Relaxed structures from a DFT study of these cases:
- solid Gd(C8H17N2)3 (C8H17N2 has SMILES CC[N-]C(C)=NC(C)(C)C); molecular crystal, 4 formula units per primitive cell
- gaseous Gd(C8H17N2)3 (C8H17N2 has SMILES CC[N-]C(C)=NC(C)(C)C); 4 formula units per primitive cell

They can include metastable forms, forms that only their symmetry keeps from distorting, and reference structures, such as a clean host or a free molecule. Many lattices were held, and may come from another functional.

The crystal (Gd(C8H17N2)3), relaxed in rev-vdW-DF2 with the lattice free:
{"group": "P2_1/c", "cell": {"a": 9.528, "b": 19.348, "c": 16.606, "beta": 114.38}, "sites": [["C", "4e", 0.0008, 0.1058, 0.0225], ["C", "4e", 0.0338, 0.0611, 0.392], ["C", "4e", 0.0591, 0.0519, 0.3068], ["C", "4e", 0.0691, 0.1226, 0.2669], ["C", "4e", 0.075, 0.6021, 0.5774], ["C", "4e", 0.083, 0.5143, 0.2608], ["C", "4e", 0.0978, 0.6386, 0.9492], ["C", "4e", 0.1214, 0.2362, 0.9407], ["C", "4e", 0.1223, 0.169, 0.8908], ["C", "4e", 0.1269, 0.1902, 0.8026], ["C", "4e", 0.183, 0.7005, 0.9348], ["C", "4e", 0.2684, 0.1261, 0.9424], ["C", "4e", 0.2898, 0.5418, 0.5657], ["C", "4e", 0.3121, 0.0712, 0.6238], ["C", "4e", 0.3293, 0.731, 0.8503], ["C", "4e", 0.3407, 0.0252, 0.3612], ["C", "4e", 0.3437, 0.6822, 0.2011], ["C", "4e", 0.3543, 0.6985, 0.3938], ["C", "4e", 0.3868, 0.2216, 0.1949], ["C", "4e", 0.3955, 0.0089, 0.6082], ["C", "4e", 0.4026, 0.0894, 0.4169], ["C", "4e", 0.4316, 0.5005, 0.6245], ["C", "4e", 0.448, 0.7447, 0.2447], ["C", "4e", 0.4566, 0.7114, 0.6695], ["Gd", "4e", 0.2456, 0.6002, 0.7647], ["H", "4e", 0.0067, 0.6216, 0.8859], ["H", "4e", 0.0158, 0.0534, 0.0511], ["H", "4e", 0.0207, 0.2178, 0.7606], ["H", "4e", 0.0227, 0.2315, 0.3994], ["H", "4e", 0.0342, 0.0104, 0.4223], ["H", "4e", 0.038, 0.6521, 0.2486], ["H", "4e", 0.0437, 0.6516, 0.9943], ["H", "4e", 0.0695, 0.5051, 0.3227], ["H", "4e", 0.0751, 0.634, 0.4534], ["H", "4e", 0.0785, 0.5859, 0.1232], ["H", "4e", 0.0851, 0.1152, 0.2054], ["H", "4e", 0.0981, 0.0361, 0.7345], ["H", "4e", 0.1011, 0.7447, 0.9108], ["H", "4e", 0.1132, 0.2269, 0.0039], ["H", "4e", 0.1133, 0.1312, 0.0488], ["H", "4e", 0.1229, 0.0934, 0.4414], ["H", "4e", 0.1375, 0.1442, 0.7663], ["H", "4e", 0.1644, 0.1545, 0.3119], ["H", "4e", 0.1771, 0.5948, 0.9773], ["H", "4e", 0.1867, 0.0633, 0.5931], ["H", "4e", 0.1887, 0.5448, 0.2758], ["H", "4e", 0.2127, 0.508, 0.5116], ["H", "4e", 0.2245, 0.7003, 0.1636], ["H", "4e", 0.2261, 0.224, 0.8138], ["H", "4e", 0.2281, 0.2341, 0.4552], ["H", "4e", 0.2437, 0.6707, 0.3728], ["H", "4e", 0.2654, 0.0776, 0.9069], ["H", "4e", 0.2728, 0.717, 0.9996], ["H", "4e", 0.2815, 0.1128, 0.0094], ["H", "4e", 0.3123, 0.2328, 0.6687], ["H", "4e", 0.3162, 0.1158, 0.4333], ["H", "4e", 0.3267, 0.5837, 0.5325], ["H", "4e", 0.3374, 0.1898, 0.232], ["H", "4e", 0.3398, 0.1186, 0.5964], ["H", "4e", 0.3405, 0.6946, 0.6237], ["H", "4e", 0.3431, 0.643, 0.2489], ["H", "4e", 0.3473, 0.0799, 0.6952], ["H", "4e", 0.3515, 0.5004, 0.0359], ["H", "4e", 0.3641, 0.5378, 0.1361], ["H", "4e", 0.3717, 0.1552, 0.9484], ["H", "4e", 0.3811, 0.6564, 0.1542], ["H", "4e", 0.3825, 0.1908, 0.1382], ["H", "4e", 0.398, 0.705, 0.4659], ["H", "4e", 0.3991, 0.0418, 0.1581], ["H", "4e", 0.4351, 0.6657, 0.3798], ["H", "4e", 0.4457, 0.1262, 0.3816], ["H", "4e", 0.4723, 0.1649, 0.8038], ["H", "4e", 0.4852, 0.0337, 0.8238], ["H", "4e", 0.4902, 0.0217, 0.0854], ["H", "4e", 0.4918, 0.2414, 0.8679], ["H", "4e", 0.499, 0.5762, 0.0207], ["N", "4e", 0.02, 0.6287, 0.6331], ["N", "4e", 0.1917, 0.0075, 0.3192], ["N", "4e", 0.2118, 0.5699, 0.6172], ["N", "4e", 0.2485, 0.6835, 0.8725], ["N", "4e", 0.3802, 0.7101, 0.7902], ["N", "4e", 0.4394, 0.5204, 0.8518]]}

A free molecule (24 C, 1 Gd, 51 H and 6 N atoms), relaxed in rev-vdW-DF2:
82
pbc="F F F"
H 4.871 1.442 0.802
H 3.539 1.461 -0.382
H 3.765 0.042 0.669
H -2.348 -2.683 0.739
H -3.42 -3.608 -0.348
H -1.691 -3.391 -0.754
H -0.591 -3.198 4.125
H -1.289 -2.05 2.952
H 0.297 -1.709 3.68
H -1.657 -0.064 4.28
H -2.933 1.135 4.617
H -1.224 1.575 4.811
H -1.616 3.593 3.064
H -3.314 3.079 2.973
H -2.33 3.177 1.489
H -2.752 -0.48 2.045
H -3.018 0.869 0.914
H -3.977 0.764 2.422
H -2.488 3.346 -1.958
H -1.189 4.557 -2.048
H -1.397 3.577 -0.571
H -1.409 2.244 -4.189
H 0.292 1.734 -4.103
H -0.124 3.468 -4.138
H 1.002 2.932 -0.633
H 1.197 3.938 -2.101
H 1.713 2.23 -2.112
H 1.299 -0.178 -2.907
H 2.736 -0.655 -3.861
H 2.939 0.073 -2.243
H 0.368 -2.481 -3.139
H 1.325 -3.929 -2.746
H 1.793 -2.915 -4.127
H 4.309 -1.852 -1.469
H 4.176 -2.52 -3.119
H 3.791 -3.535 -1.714
H 1.633 2.209 4.075
H 1.284 3.572 3.005
H -0.005 2.901 4.034
H -3.195 0 -3.316
H -3.91 0.796 -1.909
H -2.953 1.745 -3.072
H 2.226 -4.481 -1.029
H 0.772 -4.824 -0.06
H 2.318 -4.533 0.745
H 2.978 2.87 1.607
H 3.268 1.493 2.685
H -3.179 -1.89 -2.12
H -3.821 -1.167 -0.634
H 1.235 -3.765 2.553
H -0.339 -4.061 1.794
N 1.54 1.311 1.466
N -1.785 -0.709 -1.042
N 0.683 -2.331 1.094
N -0.64 1.116 2.036
N -0.68 1.172 -1.628
N 1.666 -1.795 -0.871
C 3.826 1.141 0.632
C -2.576 -2.902 -0.316
C -0.351 -2.513 3.297
C -1.925 0.999 4.193
C -2.308 2.908 2.556
C -2.982 0.595 1.98
C -1.448 3.554 -1.671
C -0.432 2.484 -3.749
C 0.951 2.929 -1.734
C 2.313 -0.605 -2.845
C 1.39 -2.892 -3.101
C 3.716 -2.516 -2.117
C 0.859 2.644 3.421
C -3.022 0.784 -2.561
C 1.696 -4.226 -0.111
C 2.901 1.764 1.672
C -2.908 -1.623 -1.077
C 0.334 -3.253 2.155
C -1.911 1.425 2.709
C -0.452 2.504 -2.206
C 2.266 -1.999 -2.197
C 0.548 1.676 2.299
C -1.795 0.437 -1.744
C 1.361 -2.754 0.012
Gd 0.208 -0.182 0.169
